Relaxed structures: amorphous SiO2/HfO2 with an oxide layer of 75% Ti and 25% U

Each slab has the added oxide between SiO2 below and HfO2 above. Learned potentials melted, quenched and relaxed it. DFT then relaxed only its middle, for up to 12 steps.

A slab (Hf24O114Si24Ti6U2), relaxed in r2SCAN:
170
Lattice="10.5 0 0 0 10.5 0 0 0 29" pbc="T T F"
O 6.755 5.609 5.221
O 3.919 6.022 5.211
O 9.316 6.219 5.229
O 10.026 8.776 5.228
O 8.464 3.611 5.396
O 1.366 6.71 5.394
O 8.96 0.891 5.61
Si 8.218 5.173 5.795
Si 10.4 7.28 5.795
O 2.693 2.35 5.908
Si 5.292 5.45 5.895
O 5.055 3.831 5.962
O 0.951 0.298 6.075
Si 9.948 10.167 6.078
Si 2.692 6.386 6.246
Si 8.991 2.382 6.315
O 4.995 1.237 6.603
Si 4.161 2.634 6.58
O 0.071 2.704 6.587
Si 1.38 1.749 6.674
O 3.12 7.67 7.14
O 5.299 9.043 7.214
O 2.547 5.173 7.339
O 5.401 6.365 7.262
O 8.339 5.241 7.414
O 10.437 7.407 7.426
O 9.418 9.768 7.576
Si 5.199 0.071 7.729
O 8.08 2.36 7.668
Si 4.609 7.704 7.797
O 3.86 3.095 8.102
O 1.715 1.569 8.237
O 6.625 0.3 8.436
Si 9.597 8.398 8.426
O 3.906 0.121 8.707
Si 3.162 4.442 8.666
O 8.208 7.57 8.695
Si 8.342 5.941 8.854
Si 7.333 1.675 8.959
Si 2.599 0.804 9.33
O 6.306 2.862 9.405
O 4.515 7.674 9.391
O 4.452 4.956 9.49
O 6.921 5.468 9.458
O 1.996 4.169 9.736
O 1.681 10.105 9.803
Si 5.912 4.339 9.922
O 10.252 8.537 9.924
O 9.254 5.912 10.19
O 8.13 1.117 10.276
O 2.919 1.825 10.535
O 2.151 7.675 10.663
Si 3.768 7.681 10.823
Si 1.137 8.945 10.751
Si 2.3 3.231 11.032
O 7.832 9.013 11.134
Si 7.536 0.096 11.44
Ti 8.534 7.295 11.369
O 5.923 0.426 11.52
O 5.851 4.339 11.544
O 4.214 9.022 11.55
O 4.194 6.447 11.752
O 0.962 3.052 11.882
O 3.348 3.926 12.031
Si 4.536 4.962 12.253
O 1.088 9.568 12.255
O 9.927 7.39 12.463
Si 4.885 10.137 12.484
O 7.337 6.645 12.667
O 8.085 0.399 12.931
O 3.6 0.487 13.078
Si 0.778 3.231 13.471
O 9.77 3.818 13.65
O 5.757 9.535 13.737
O 4.897 5.13 13.841
O 0.85 1.711 14.132
U 2.026 10.06 14.143
Ti 6.545 6.01 14.178
O 3.324 8.599 14.185
O 1.809 4.174 14.28
Ti 9.86 7.594 14.277
Ti 7.608 10.192 14.591
O 0.833 8.487 14.723
O 8.403 8.565 14.653
O 7.557 4.687 14.811
Si 9.17 4.522 14.994
O 9.773 6.018 15.174
O 8.714 0.735 15.508
O 6.034 7.037 15.602
Hf 4.86 8.829 15.581
O 4.089 2.976 15.715
O 2.968 6.415 15.664
U 3.324 4.656 15.78
O 3.567 10.476 15.836
Hf 10.311 1.721 15.96
O 1.004 0.045 16.107
O 6.327 10.1 16.086
O 9.531 3.534 16.192
O 1.823 2.692 16.812
Ti 3.343 1.398 17.065
O 4.856 4.907 17.626
O 4.821 8.319 17.587
O 5 1.593 17.769
O 2.245 5.101 17.761
O 7.417 4.96 17.86
O 10.195 8.334 17.891
O 10.343 1.494 17.99
O 7.469 1.563 17.976
Hf 6.364 6.725 18.049
O 7.371 8.486 17.959
Hf 0.889 10.057 18.105
O 10.374 5.048 18.154
O 2.201 8.524 18.225
Hf 6.366 10.329 18.209
Hf 6.287 3.255 18.302
O 2.592 0.57 18.434
Ti 1.052 3.489 18.409
Hf 1.065 6.763 18.431
Hf 3.668 4.921 19.426
Hf 3.828 8.375 19.427
Hf 8.844 8.46 19.448
Hf 8.905 1.53 19.485
Hf 8.848 4.972 19.47
O 2.369 3.388 19.557
O 7.752 6.706 19.613
O 7.762 3.255 19.739
O 5.097 6.734 19.702
O 7.833 10.261 19.661
O 2.551 6.644 19.787
O 5.101 9.928 19.755
O 10.263 3.218 19.874
O 5.15 3.534 19.867
O 10.358 10.178 19.861
O 10.277 6.799 19.959
O 3.894 1.482 21.56
O 9.145 1.487 21.558
O 3.898 4.983 21.561
O 9.148 4.988 21.559
O 3.9 8.488 21.563
O 9.152 8.48 21.561
O 1.169 1.481 21.754
O 6.419 1.483 21.757
O 1.173 4.983 21.756
O 6.423 4.984 21.755
O 1.178 8.482 21.754
O 6.425 8.481 21.756
Hf 0.055 3.233 22.041
Hf 5.305 3.233 22.044
Hf 0.057 6.733 22.044
Hf 5.309 6.732 22.045
Hf 0.058 10.23 22.041
Hf 5.306 10.231 22.045
Hf 2.64 1.481 23.143
Hf 7.89 1.483 23.142
Hf 2.641 4.98 23.144
Hf 7.892 4.983 23.144
Hf 2.644 8.481 23.146
Hf 7.894 8.481 23.144
O 3.932 3.232 23.513
O 9.182 3.235 23.51
O 3.935 6.73 23.514
O 9.186 6.732 23.516
O 3.935 10.233 23.518
O 9.184 10.234 23.509
O 1.491 3.23 23.57
O 6.742 3.234 23.571
O 1.494 6.732 23.574
O 6.745 6.732 23.573
O 1.493 10.23 23.57
O 6.744 10.231 23.571

A slab (Hf24O114Si24Ti6U2), relaxed in r2SCAN:
170
Lattice="10.5 0 0 0 10.5 0 0 0 29" pbc="T T F"
O 10.09 9.16 5.006
O 9.346 1.275 5.09
O 10.116 6.56 5.076
O 9.196 4.045 5.222
O 2.081 8.043 5.316
Si 0.441 7.893 5.588
O 7.469 5.895 5.756
Si 9.2 10.285 5.782
Si 9.087 5.543 5.867
O 4.703 9.292 5.906
O 7.614 9.796 5.879
Si 9.341 2.633 6.011
O 5.853 1.203 6.072
O 4.55 5.86 6.063
Si 3.198 8.731 6.388
Si 6.062 10.117 6.418
O 5.995 3.833 6.534
Si 6.083 5.442 6.53
O 0.166 2.857 6.913
Si 6.465 2.39 7.016
O 8.076 2.392 6.991
O 2.293 9.936 6.982
O 0.282 7.858 7.229
O 10.027 10.475 7.187
O 1.754 5.787 7.331
Si 3.392 6.002 7.264
O 9.614 5.577 7.444
O 3.493 7.612 7.541
Si 1.002 10.329 7.882
O 6.267 6.156 7.973
Si 0.398 6.431 8.04
O 6.15 9.936 8.034
O 3.85 4.76 8.234
O 1.461 1.271 8.463
O 6.029 2.026 8.533
Si 0.568 2.601 8.455
O 1.081 9.33 9.141
Si 6.35 0.566 9.211
O 1.189 3.849 9.26
O 9.758 2.222 9.421
Si 6.511 5.986 9.592
O 0.055 6.755 9.561
O 7.858 0.45 9.798
Si 4.036 4.329 9.786
O 8.082 5.747 10.029
O 3.836 2.736 10.052
O 5.563 4.768 10.146
O 5.947 7.324 10.313
O 5.209 0.454 10.355
Si 9.178 1.141 10.487
O 2.857 5.133 10.633
Si 1.309 9.891 10.626
O 2.572 0.402 10.704
Si 9.504 6.219 10.703
Si 3.906 1.297 10.832
Si 1.394 4.382 10.804
O 10.409 0.154 10.927
O 10.498 5.066 11.316
O 1.652 8.611 11.563
O 9.146 7.322 11.832
Si 5.719 7.819 11.842
O 1.71 3.27 11.929
O 8.683 1.671 11.95
O 4.275 8.559 11.954
O 6.946 8.846 12.184
O 3.991 1.607 12.431
Si 2.81 8.353 12.675
O 5.933 6.528 12.855
Si 8.369 8.347 12.853
O 9.261 9.62 13.226
Ti 2.808 2.71 13.252
O 2.938 6.912 13.4
Ti 8.905 1.005 13.645
O 2.308 9.341 13.912
O 7.883 7.551 14.215
O 3.866 3.685 14.304
Si 6.762 6.349 14.277
O 1.413 2.174 14.387
O 7.427 0.524 14.645
O 9.078 2.631 14.551
O 7.601 4.997 14.563
O 4.93 8.74 14.601
Ti 5.757 10.183 15.06
O 10.056 0.426 15.22
Hf 3.813 7.03 15.168
O 4.577 1.022 15.316
O 0.626 7.419 15.25
O 5.635 6.328 15.454
U 1.063 9.19 15.641
Hf 4.447 2.789 16.023
Hf 8.228 3.812 15.977
O 2.585 5.707 16.074
U 0.574 2.192 16.199
O 10.255 4.344 16.167
O 1.798 0.348 16.262
Ti 8.463 0.052 16.563
O 2.45 3.065 16.59
O 6.354 3.184 16.576
O 2.947 8.298 16.567
O 6.664 9.708 16.6
Ti 0.935 5.746 16.697
O 9.588 9.067 16.699
O 9.049 1.883 16.97
O 0.377 7.006 17.943
O 4.401 2.27 18.057
O 7.844 4.576 18.095
O 4.495 4.684 18.348
O 1.33 4.762 18.255
O 4.618 10.148 18.279
O 0.988 1.958 18.365
O 1.215 9.523 18.392
O 8.258 10.193 18.38
Ti 6.16 3.676 18.54
Hf 3.17 8.751 18.542
Hf 6.458 9.083 18.579
Hf 2.72 3.314 18.708
O 5.006 7.609 18.789
O 7.836 7.582 18.804
Hf 9.725 8.685 18.807
O 6.253 2.37 19.725
O 2.679 7.161 19.695
Hf 1.246 0.546 19.846
Hf 4.737 0.981 19.842
Hf 8.264 5.816 19.784
Hf 0.957 6.005 19.838
Hf 4.421 6.01 19.856
O 2.882 1.932 20.138
O 6.331 5.072 20.168
O 9.869 7.227 20.21
O 2.809 4.697 20.32
O 9.869 4.694 20.271
O 2.938 9.931 20.277
O 6.165 9.979 20.302
O 10.077 10.009 20.298
O 1.109 0.675 21.958
O 4.62 0.67 21.963
O 8.12 0.674 21.96
O 1.103 5.923 21.956
O 4.619 5.92 21.957
O 8.108 5.925 21.958
O 1.109 3.399 22.149
O 4.612 3.394 22.147
O 1.114 8.649 22.145
O 8.109 3.398 22.151
O 4.617 8.647 22.15
O 8.115 8.648 22.155
Hf 2.86 4.513 22.436
Hf 6.361 4.517 22.441
Hf 9.858 4.517 22.439
Hf 2.865 9.765 22.442
Hf 6.368 9.765 22.445
Hf 9.865 9.77 22.442
Hf 1.109 1.932 23.541
Hf 4.613 1.932 23.542
Hf 8.112 1.932 23.542
Hf 1.111 7.183 23.535
Hf 4.614 7.179 23.539
Hf 8.114 7.18 23.543
O 2.862 0.641 23.909
O 6.368 0.642 23.913
O 9.865 0.641 23.916
O 2.861 5.89 23.901
O 6.363 5.89 23.915
O 9.858 5.891 23.911
O 2.861 3.081 23.967
O 6.358 3.083 23.971
O 9.86 3.084 23.969
O 2.862 8.33 23.967
O 6.362 8.332 23.972
O 9.867 8.333 23.969

A slab (Hf24O114Si24Ti6U2), relaxed in r2SCAN:
170
Lattice="10.5 0 0 0 10.5 0 0 0 29" pbc="T T F"
O 8.869 8.301 5.172
O 10.175 5.834 5.293
O 0.759 0.532 5.429
O 6.502 7.397 5.419
O 6.655 10.052 5.422
O 0.396 3.266 5.475
O 6.299 2.237 5.559
O 8.28 4 5.574
O 0.887 8.255 5.734
Si 7.415 8.677 5.816
Si 10.03 7.358 5.86
Si 9.808 4.388 5.968
O 5.803 4.938 5.971
Si 6.811 3.659 6.165
Si 0.844 1.93 6.28
Si 6.358 0.833 6.403
Si 0.954 9.727 6.415
Si 6.037 6.415 6.614
O 2.39 1.992 6.843
O 4.859 0.7 7.119
O 2.43 9.941 7.083
O 7.738 0.859 7.302
O 4.779 7.23 7.256
O 9.678 7.114 7.423
O 10.159 9.803 7.437
O 10.222 1.77 7.48
O 7.6 8.695 7.459
Si 3.263 0.778 7.554
O 9.866 4.404 7.583
O 6.827 3.411 7.762
O 7.197 6.24 7.773
Si 9.21 0.554 7.949
Si 8.287 7.394 8.191
O 2.878 5.903 8.324
O 4.265 3.652 8.581
Si 3.914 7.117 8.599
O 1.523 3.707 8.733
O 3.014 1.279 9.037
Si 10.496 4.135 9.035
Si 2.928 4.419 9.011
Si 5.801 3.323 9.056
O 3.064 8.305 9.268
O 9.102 0.163 9.518
O 5.906 1.851 9.738
O 8.527 7.931 9.707
O 4.992 6.716 9.757
O 9.716 3.012 9.91
O 10.487 5.438 10.02
O 6.779 9.83 10.097
O 6.146 4.414 10.223
Si 8.332 9.459 10.312
Si 3.027 0.687 10.505
O 0.837 7.771 10.539
O 4.356 10.28 10.498
Si 5.793 0.484 10.623
O 3.09 4.444 10.607
Si 2.209 8.603 10.621
O 1.786 10.164 10.641
Si 5.659 5.811 10.894
Si 0.457 6.376 11.243
Si 9.619 2.628 11.48
O 3.128 1.835 11.597
O 6.819 6.45 11.796
O 0.214 1.479 11.877
O 8.211 2.038 11.928
O 8.677 9.555 11.908
Si 3.072 4.997 12.102
O 1.737 5.898 12.127
O 2.93 8.327 12.071
O 5.949 0.7 12.212
O 4.566 5.7 12.177
O 9.864 3.956 12.392
O 9.857 6.637 12.43
Hf 7.606 0.654 13.186
O 0.638 9.031 13.213
O 3.033 3.948 13.298
Ti 0.587 0.547 13.364
Ti 3.074 2.117 13.4
Si 2.283 8.87 13.477
O 2.476 0.011 13.584
Ti 6.253 6.247 13.617
Hf 9.198 8.254 13.621
Ti 9.509 5.101 13.739
O 8.071 6.497 14.12
O 7.447 9.252 14.13
O 1.318 2.074 14.241
O 9.546 0.344 14.34
O 4.404 1.752 14.465
O 5.956 4.696 14.463
O 5.294 7.485 14.517
O 8.452 3.945 14.848
O 0.418 4.925 14.781
O 2.622 8.035 14.788
O 7.281 1.514 14.986
O 9.899 8.052 15.433
Ti 6.186 8.954 15.496
Ti 1.002 3.37 15.69
O 4.638 9.806 15.755
U 6.922 3.545 15.954
Hf 8.753 0.719 16.333
O 10.197 2.322 16.334
O 2.711 3.115 16.284
Hf 3.91 1.305 16.368
Hf 3.825 7.519 16.377
O 5.346 2.971 16.771
O 3.952 5.647 16.838
O 5.893 7.767 16.879
O 7.287 9.873 16.899
O 2.249 0.556 17.144
Hf 0.08 8.153 17.26
O 10.138 10.127 17.353
O 8.01 2.212 17.452
O 0.808 4.33 17.491
O 7.951 4.748 17.507
O 1.93 7.282 17.456
O 4.969 0.639 17.907
Hf 2.807 4.503 17.972
Hf 9.606 3.438 18.227
O 9.267 7.19 18.32
O 4.036 8.381 18.444
Hf 5.924 9.32 18.412
Hf 1.13 0.391 18.714
O 3.555 2.951 18.92
O 10.426 1.898 19.093
O 0.935 8.877 19.145
U 7.835 6.173 19.289
Hf 2.492 7.622 19.416
O 6.883 7.913 19.451
O 2.618 5.665 19.638
Hf 4.383 1.345 19.677
O 9.375 4.793 19.78
O 5.995 0.021 20.04
O 2.802 0.181 19.951
O 6.364 5.175 19.956
O 0.951 1.328 21.679
O 4.454 1.323 21.678
O 7.959 1.327 21.683
O 0.955 6.579 21.691
O 4.457 6.574 21.688
O 7.962 6.576 21.687
O 4.454 4.047 21.877
O 7.959 4.05 21.882
O 0.958 4.051 21.887
O 0.958 9.298 21.879
O 4.46 9.296 21.873
O 7.963 9.299 21.877
Hf 2.707 5.165 22.174
Hf 6.207 5.164 22.168
Hf 9.709 5.168 22.175
Hf 2.709 10.413 22.159
Hf 6.21 10.414 22.162
Hf 9.71 10.418 22.165
Hf 0.956 2.576 23.269
Hf 4.455 2.576 23.264
Hf 7.957 2.578 23.269
Hf 0.959 7.832 23.274
Hf 4.46 7.83 23.269
Hf 7.961 7.83 23.27
O 2.704 1.282 23.63
O 6.206 1.283 23.635
O 9.707 1.285 23.64
O 2.709 6.537 23.645
O 6.212 6.534 23.64
O 9.708 6.537 23.649
O 2.708 3.724 23.702
O 6.203 3.724 23.692
O 9.706 3.727 23.701
O 2.712 8.979 23.692
O 6.21 8.976 23.69
O 9.71 8.981 23.697

A slab (Hf24O114Si24Ti6U2), relaxed in r2SCAN:
170
Lattice="10.5 0 0 0 10.5 0 0 0 29" pbc="T T F"
O 3.032 5.545 5.04
O 3.666 2.724 5.117
O 1.016 7.548 5.074
O 8.821 7.913 5.341
O 10.329 9.98 5.265
O 4.324 0.111 5.501
O 6.169 8.656 5.465
O 1.853 0.997 5.648
O 6.963 6.157 5.705
Si 2.386 6.914 5.722
O 3.54 8.05 5.702
Si 10.304 8.427 5.743
O 9.912 2.078 5.761
Si 3.625 4.202 5.806
Si 3.38 1.358 5.968
Si 7.364 7.682 6.008
Si 4.714 9.126 6.046
Si 0.332 0.782 6.083
O 7.902 3.769 6.193
O 5.187 4.408 6.174
O 10.488 4.592 6.485
Si 9.413 3.357 6.629
Si 6.7 4.818 6.551
O 2.556 3.998 7.03
O 1.871 6.428 7.205
Si 1.29 4.928 7.441
O 10.494 8.426 7.373
O 3.558 1.579 7.575
O 7.48 7.823 7.608
O 4.841 9.188 7.647
O 0.295 0.471 7.687
O 9.469 2.91 8.189
O 6.757 5.049 8.162
Si 10.331 9.633 8.463
O 8.736 9.869 8.687
O 4.723 3.605 8.789
Si 4.307 2.028 8.909
O 5.55 0.948 8.994
O 0.804 4.633 8.958
Si 7.867 8.547 8.993
Si 5.21 9.856 9.057
Si 5.774 4.697 9.418
Si 10.239 3.506 9.496
O 6.503 9.049 9.702
O 0.48 9.147 9.845
O 4.806 5.856 10.026
O 3.28 1.627 10.075
O 8.739 7.698 10.076
O 0.518 2.284 10.196
O 4.215 9.51 10.276
O 9.274 4.133 10.625
O 6.709 4.309 10.662
Si 10.061 8.238 10.873
Ti 1.889 1.768 11.211
O 0.434 6.993 11.408
Si 7.974 3.75 11.519
O 7.743 2.139 11.598
Si 4.497 6.205 11.598
O 3.046 6.941 11.706
Ti 5.331 9.146 11.702
O 5.573 7.358 12.021
O 2.58 3.154 12.111
O 9.732 9.202 12.129
O 5.165 2.32 12.161
O 1.239 0.472 12.339
O 6.467 10.461 12.255
O 4.507 4.878 12.539
Si 1.64 7.069 12.484
Si 6.561 1.55 12.558
Si 4.05 3.326 12.81
O 4.034 9.59 12.914
O 8.049 4.268 13.065
Si 0.383 9.83 13.113
O 1.495 8.54 13.274
O 1.579 5.977 13.632
O 6.931 1.959 14.098
O 3.844 2.833 14.324
O 10.279 10.244 14.522
U 3.499 9.111 14.74
O 1.325 3.451 14.921
O 4.657 7.451 14.947
O 2.248 0.331 15.117
U 7.643 3.666 15.146
O 6.069 4.74 15.19
Ti 1.555 5.171 15.266
O 5.037 10.36 15.318
Ti 2.51 2.142 15.454
O 9.223 2.93 15.747
O 3.132 5.34 16.085
O 0.092 5.855 16.18
Hf 5.003 6.098 16.394
O 2.689 8.534 16.352
Hf 0.357 10.335 16.478
O 10.239 8.44 16.729
O 3.74 2.165 16.844
O 6.714 2.573 16.807
Hf 5.54 0.845 16.901
O 1.056 1.84 16.878
O 6.881 6.916 16.886
Si 0.118 7.02 17.316
O 6.909 10.07 17.639
O 9.467 0.649 17.679
Hf 10.069 2.701 17.971
O 1.602 6.984 18.055
O 4.673 7.372 18.061
O 4.362 10.085 18.117
O 8.378 4.273 18.172
O 4.829 4.704 18.158
Ti 6.705 8.161 18.151
O 1.509 9.911 18.188
O 1.394 4.085 18.317
Hf 3.284 3.251 18.517
Hf 2.966 8.491 18.526
Ti 6.887 3.173 18.73
O 9.926 6.448 18.687
O 5.291 2.072 18.887
O 8.303 8.364 18.913
O 7.934 1.916 19.295
Hf 8.346 10.345 19.378
O 2.936 1.714 19.732
O 0.127 2.065 19.677
Hf 1.303 5.611 19.692
Hf 8.338 5.718 19.73
O 6.56 6.859 19.728
Hf 4.745 5.959 19.804
Hf 1.233 0.487 19.876
Hf 4.668 0.456 19.898
O 3.021 7.002 20.015
O 6.643 4.365 20.217
O 3.137 4.479 20.228
O 6.455 9.935 20.24
O 3.044 9.672 20.303
O 10.09 9.829 20.306
O 10.054 4.717 20.373
O 1.31 0.416 21.939
O 4.817 0.418 21.934
O 8.32 0.412 21.943
O 1.306 5.664 21.94
O 4.816 5.663 21.936
O 8.312 5.662 21.939
O 1.31 3.139 22.128
O 4.813 3.142 22.129
O 8.311 3.135 22.129
O 1.315 8.391 22.131
O 4.819 8.393 22.119
O 8.321 8.388 22.131
Hf 3.061 4.259 22.421
Hf 6.565 4.26 22.423
Hf 10.06 4.258 22.421
Hf 3.068 9.511 22.418
Hf 6.571 9.511 22.418
Hf 10.067 9.511 22.429
Hf 1.313 1.675 23.52
Hf 4.815 1.676 23.518
Hf 8.313 1.674 23.524
Hf 1.311 6.925 23.52
Hf 4.814 6.928 23.513
Hf 8.314 6.923 23.521
O 3.069 0.387 23.885
O 6.565 0.387 23.887
O 10.068 0.386 23.9
O 3.062 2.828 23.948
O 10.061 2.826 23.949
O 3.062 5.639 23.886
O 6.565 5.637 23.892
O 10.062 5.634 23.892
O 3.068 8.078 23.942
O 6.562 8.079 23.943
O 6.562 2.828 23.953
O 10.065 8.076 23.956

A slab (Hf24O114Si24Ti6U2), relaxed in r2SCAN:
170
Lattice="10.5 0 0 0 10.5 0 0 0 29" pbc="T T F"
O 9.397 2.346 5.057
O 0.727 4.237 5.091
O 8.346 4.826 5.064
O 1.41 1.772 5.527
Si 9.644 3.925 5.459
O 10.32 10.194 5.548
O 3.377 3.662 5.734
O 6.551 6.678 5.671
Si 10.37 1.303 5.843
Si 1.814 3.294 5.937
O 2.364 9.515 6.052
Si 7.235 5.285 6.181
O 6.019 4.172 6.326
O 4.699 8.564 6.276
Si 0.819 9.331 6.503
O 4.219 6.012 6.596
Si 4.443 4.417 6.718
Si 5.361 7.169 6.663
O 0.429 7.787 6.831
O 9.6 4.135 7.046
Si 3.451 9.07 7.18
O 9.992 1.498 7.425
O 1.483 3.366 7.535
O 7.773 5.666 7.69
O 2.749 7.837 8.018
O 0.869 9.965 8.003
O 4.112 3.984 8.243
Si 0.24 4.218 8.164
Si 1.226 7.245 8.18
O 5.928 7.349 8.191
O 4.053 10.207 8.183
O 0.948 5.666 8.276
Si 10.428 0.563 8.678
O 6.577 0.372 8.894
Si 6.821 6.111 8.959
O 9.094 10.231 9.14
Si 4.996 0.474 9.28
O 10.051 3.808 9.537
O 6.125 4.714 9.519
O 0.603 7.813 9.528
Si 4.832 3.703 9.617
O 4.874 2.063 9.659
Si 7.844 0.383 9.901
O 0.4 1.425 9.966
O 7.533 6.652 10.339
O 8.358 1.855 10.41
Si 9.84 2.561 10.545
O 4.776 10.133 10.662
O 3.913 4.221 10.823
Si 0.512 7.649 11.101
O 7.356 9.969 11.202
O 0.015 6.148 11.539
O 10.065 8.927 11.481
O 5.785 7.88 11.745
Si 5.835 9.489 11.681
O 1.945 7.938 11.794
Si 7.084 6.897 11.916
O 10.117 3.192 11.993
Si 3.61 4.567 12.367
O 3.649 6.163 12.647
O 2.105 4.073 12.706
Ti 0.403 4.743 12.69
O 6.786 5.531 12.745
O 8.113 7.764 12.858
Ti 9.105 9.324 12.899
O 7.279 2.941 13.059
Si 2.531 7.229 13.121
O 4.789 3.891 13.234
O 5.593 10.025 13.179
O 8.594 0.585 13.315
Si 6.342 4.193 13.575
O 1.28 6.417 13.822
Si 7.844 1.778 14.04
O 3.147 8.355 14.112
O 0.009 9.294 14.08
O 3.82 1.331 14.206
O 9.961 4.769 14.303
Si 5.093 0.379 14.431
O 6.478 1.216 14.869
O 6.472 4.129 15.196
O 8.573 2.44 15.355
O 3.697 6.309 15.62
U 0.019 6.17 15.669
O 1.142 2.317 15.805
O 5.954 7.596 15.812
O 9.189 7.925 15.762
O 4.561 10.05 15.755
Ti 0.141 9.361 15.867
Hf 2.961 1.443 16.009
U 3.745 8.041 16.105
O 1.283 7.713 16.207
O 9.426 0.189 16.332
O 1.751 10.284 16.308
Ti 6.514 2.701 16.428
Ti 10.041 2.109 16.521
O 4.833 2.381 16.549
O 1.378 4.994 16.481
O 8.529 5.704 16.512
Ti 7.492 7.403 16.594
O 9.844 3.506 17.765
O 7.474 8.822 17.808
O 7.364 1.392 17.877
O 6.792 3.867 18.003
O 3.285 8.992 17.978
O 3.037 1.286 18.052
O 10.482 9.099 18.11
O 6.855 6.414 18.25
O 3.58 6.483 18.209
O 0.016 1.161 18.258
O 3.511 3.961 18.295
O 10.43 6.204 18.277
Hf 8.72 10.346 18.38
Hf 8.609 5.078 18.5
Hf 1.871 5.191 18.455
Hf 1.706 10.29 18.545
Hf 5.165 5.081 18.66
Hf 6.866 2.349 19.683
Hf 3.497 2.398 19.699
O 1.469 3.648 19.682
Hf 10.454 7.727 19.733
Hf 10.322 2.521 19.754
Hf 3.569 7.868 19.767
Hf 6.962 7.875 19.766
O 5.283 8.853 19.837
O 8.588 3.637 19.961
O 5.261 3.673 20.037
O 1.72 8.882 20.006
O 8.735 8.938 19.976
O 8.638 1.068 20.127
O 5.17 1.211 20.125
O 1.727 6.374 20.147
O 8.687 6.371 20.143
O 1.72 1.107 20.201
O 5.184 6.344 20.223
O 3.44 2.25 21.83
O 6.94 2.252 21.831
O 10.434 2.254 21.833
O 3.439 7.502 21.842
O 6.94 7.504 21.844
O 10.432 7.505 21.845
O 3.442 4.976 22.034
O 6.943 4.977 22.036
O 10.442 4.978 22.038
O 3.441 10.223 22.028
O 6.942 10.224 22.031
O 10.441 10.225 22.031
Hf 1.691 0.839 22.314
Hf 5.193 0.838 22.314
Hf 8.691 0.842 22.316
Hf 1.692 6.091 22.328
Hf 5.194 6.09 22.327
Hf 8.691 6.094 22.331
Hf 3.442 3.501 23.416
Hf 6.943 3.501 23.419
Hf 10.442 3.502 23.42
Hf 3.441 8.757 23.423
Hf 6.941 8.756 23.425
Hf 10.44 8.758 23.426
O 1.69 2.208 23.784
O 5.191 2.207 23.786
O 8.69 2.209 23.791
O 5.192 4.648 23.849
O 1.689 7.462 23.798
O 5.19 7.461 23.799
O 8.689 7.462 23.806
O 1.692 9.904 23.845
O 5.19 9.904 23.846
O 8.692 9.905 23.848
O 1.695 4.649 23.851
O 8.693 4.65 23.852
